Relaxed structures: FrGaSSe

Films of FrGaSSe were cut with (100) or (110) faces. Each has the bulk's composition, and bare surfaces. Indices refer to the conventional cell of the ordered crystal (P-1). The in-plane lattice was held at the bulk's, and all atoms relaxed.

The (110) surface of FrGaSSe (P-1), 10.6 Å film, relaxed in HSE06 (VASP):
24
Lattice="10.3704 -0.0377 0 -1.3887 7.4384 0 0 0 21.8452" pbc="T T F"
S 7.174 2.784 6.506
Se 4.099 0.175 6.559
Ga 6.238 0.78 6.753
Fr -0.588 5.888 6.904
Fr 3.934 4.183 7.598
Se 0.573 2.191 7.728
S 6.433 7.141 7.94
Ga 8.586 1.891 8.073
Ga 0.366 3.028 9.987
S 1.129 5.177 10.22
Se 8.355 2.788 10.311
Fr 4.904 0.539 10.548
Fr 8.213 6.623 11.298
Se 4.762 4.374 11.534
S 1.618 2.023 11.625
Ga 2.38 4.172 11.859
Ga 4.531 5.271 13.772
S 6.684 0.021 13.906
Se 2.174 5.009 14.117
Fr 9.183 2.979 14.247
Fr 3.334 1.312 14.941
Ga 6.879 6.381 15.092
S 5.943 4.378 15.339
Se 9.018 6.987 15.287

The (110) surface of FrGaSSe (P-1), 10.6 Å film, relaxed in PBEsol (VASP):
24
Lattice="10.1596 0.0002 0 -1.3342 7.24 0 0 0 21.8452" pbc="T T F"
S 6.98 2.745 6.561
Se 3.801 0.276 6.769
Ga 5.977 0.777 6.859
Fr -0.7 5.561 7.044
Fr 3.786 4.108 7.718
Se 0.572 1.983 7.794
S 6.211 6.886 8.029
Ga 8.364 1.813 8.13
Ga 0.352 2.912 10.014
S 1.115 5.07 10.166
Se 8.127 2.768 10.349
Fr 4.811 0.525 10.587
Fr 8.065 6.498 11.258
Se 4.749 4.255 11.496
S 1.601 1.952 11.679
Ga 2.364 4.11 11.831
Ga 4.512 5.209 13.715
S 6.664 0.137 13.816
Fr 9.089 2.914 14.127
Se 2.144 5.039 14.052
Fr 3.416 1.461 14.801
Ga 6.899 6.245 14.986
Se -1.085 6.746 15.076
S 5.896 4.278 15.284

The (110) surface of FrGaSSe (P-1), 10.6 Å film, relaxed in r2SCAN (VASP):
24
Lattice="10.3144 -0.059 0 -1.3967 7.3807 0 0 0 21.8452" pbc="T T F"
S 7.129 2.73 6.528
Se 3.984 0.213 6.628
Ga 6.139 0.752 6.797
Fr -0.678 5.719 6.936
Fr 3.868 4.123 7.662
Se 0.569 2.064 7.775
S 6.306 7.015 7.982
Ga 8.518 1.805 8.099
Ga 0.35 2.978 10.003
S 1.114 5.132 10.187
Se 8.276 2.75 10.319
Fr 4.89 0.535 10.571
Fr 8.141 6.541 11.275
Se 4.755 4.326 11.526
S 1.602 2.003 11.659
Ga 2.367 4.158 11.842
Ga 4.513 5.271 13.746
S 6.725 0.061 13.863
Se 2.148 5.071 14.07
Fr 9.163 2.953 14.183
Fr 3.395 1.416 14.909
Ga 6.892 6.325 15.048
Se -1.267 6.922 15.217
S 5.902 4.346 15.318
